Relaxed structures: I41/amd HfSiO4(100) on Pnma Ca2GeO4(101)

2 cells of HfSiO4(100) on 1 of Ca2GeO4(101), with [010] along [010]; the film is strained by +4.9% and +3.2% in the plane and −2.1% along its normal. The learned potential PET-MAD placed the film on the substrate, for up to three pairs of terminations. DFT then relaxed up to 6 Å on each side of the interface, with the rest of the substrate held and the rest of the film rigid, and the same atoms of each slab alone.

The strained slab of I41/amd HfSiO4(100) alone (24 Hf, 96 O and 24 Si atoms), relaxed in r2SCAN+rVV10:
144
Lattice="6.7692 0 0 0 12.5038 0 0 0 32" pbc="T T F"
O 2.563 1.012 6.83
O 5.95 1.939 6.83
O 2.562 7.264 6.829
O 5.949 8.191 6.83
O 1.341 3.403 7.849
O 0.401 5.801 7.849
O 1.34 9.654 7.849
O 0.403 12.053 7.85
Si 5.949 0.677 7.856
Si 2.564 2.273 7.856
O 3.789 3.4 7.851
O 4.722 5.804 7.851
Si 5.948 6.929 7.856
Si 2.563 8.525 7.856
O 3.788 9.652 7.851
O 4.724 12.055 7.851
Hf 5.949 3.646 8.002
Hf 2.562 5.556 8.002
Hf 5.949 9.898 8.002
Hf 2.563 11.808 8.002
O 2.56 1.202 9.182
O 5.952 1.75 9.182
O 2.56 7.454 9.182
O 5.951 8.002 9.182
O 5.945 4.223 9.988
O 2.566 4.98 9.987
O 5.945 10.475 9.988
O 2.566 11.231 9.987
O 0.426 0.219 11.177
O 4.707 0.234 11.175
Hf 2.565 0.682 11.184
Hf 5.947 2.269 11.184
O 1.317 2.732 11.177
O 3.805 2.717 11.174
Si 2.567 3.804 11.171
Si 5.945 5.399 11.172
O 0.425 6.472 11.177
O 4.707 6.485 11.174
Hf 2.565 6.934 11.184
Hf 5.947 8.521 11.184
O 1.317 8.984 11.177
O 3.805 8.969 11.174
Si 2.567 10.056 11.171
Si 5.945 11.651 11.171
O 5.923 4.273 12.377
O 2.59 4.93 12.377
O 5.923 10.525 12.377
O 2.59 11.182 12.377
O 2.541 1.145 13.2
O 5.968 1.807 13.201
O 2.541 7.397 13.2
O 5.968 8.059 13.201
Si 5.942 0.663 14.394
Si 2.571 2.288 14.394
O 1.341 3.377 14.396
O 3.824 3.359 14.397
Hf 5.954 3.791 14.395
Hf 2.558 5.409 14.395
O 0.403 5.827 14.394
O 4.689 5.843 14.396
Si 5.942 6.915 14.394
Si 2.571 8.54 14.394
O 1.341 9.629 14.396
O 3.824 9.611 14.397
Hf 5.954 10.043 14.395
Hf 2.558 11.661 14.395
O 0.403 12.079 14.394
O 4.689 12.095 14.396
O 2.539 1.147 15.589
O 5.974 1.804 15.588
O 2.539 7.399 15.589
O 5.974 8.056 15.588
O 5.926 4.271 16.412
O 2.584 4.933 16.413
O 5.926 10.523 16.412
O 2.584 11.185 16.413
O 0.439 0.233 17.608
O 4.725 0.251 17.607
Hf 2.57 0.665 17.606
Hf 5.943 2.283 17.606
O 1.304 2.717 17.608
O 3.788 2.701 17.605
Si 2.558 3.789 17.605
Si 5.955 5.414 17.605
O 0.439 6.485 17.608
O 4.725 6.503 17.607
Hf 2.57 6.917 17.606
Hf 5.943 8.535 17.606
O 1.304 8.969 17.608
O 3.788 8.953 17.605
Si 2.558 10.041 17.605
Si 5.955 11.666 17.605
O 5.923 4.273 18.8
O 2.59 4.93 18.8
O 5.923 10.525 18.8
O 2.59 11.182 18.8
O 2.541 1.145 19.623
O 5.968 1.807 19.624
O 2.541 7.397 19.623
O 5.968 8.059 19.624
Si 5.951 0.677 20.829
Si 2.56 2.273 20.829
O 1.324 3.363 20.824
O 3.806 3.35 20.824
Hf 5.949 3.812 20.822
Hf 2.563 5.389 20.822
O 0.417 5.839 20.823
O 4.704 5.854 20.825
Si 5.951 6.929 20.829
Si 2.56 8.525 20.829
O 1.324 9.615 20.824
O 3.806 9.602 20.824
Hf 5.949 10.064 20.822
Hf 2.563 11.641 20.822
O 0.417 12.091 20.823
O 4.704 12.106 20.825
O 2.559 1.098 22.013
O 5.949 1.852 22.013
O 2.559 7.35 22.013
O 5.949 8.104 22.013
O 5.945 4.325 22.825
O 2.564 4.878 22.825
O 5.945 10.577 22.825
O 2.564 11.13 22.825
Hf 2.565 0.507 23.998
Hf 5.947 2.438 23.999
Hf 2.565 6.759 23.998
Hf 5.947 8.69 23.999
O 0.408 0.273 24.16
O 4.725 0.278 24.161
O 1.334 2.679 24.159
O 3.788 2.674 24.157
Si 2.564 3.8 24.153
Si 5.949 5.402 24.153
O 0.408 6.525 24.16
O 4.725 6.53 24.161
O 1.334 8.931 24.159
O 3.788 8.926 24.157
Si 2.564 10.052 24.153
Si 5.949 11.653 24.153
O 5.946 4.149 25.182
O 2.566 5.053 25.183
O 5.946 10.4 25.182
O 2.566 11.305 25.183
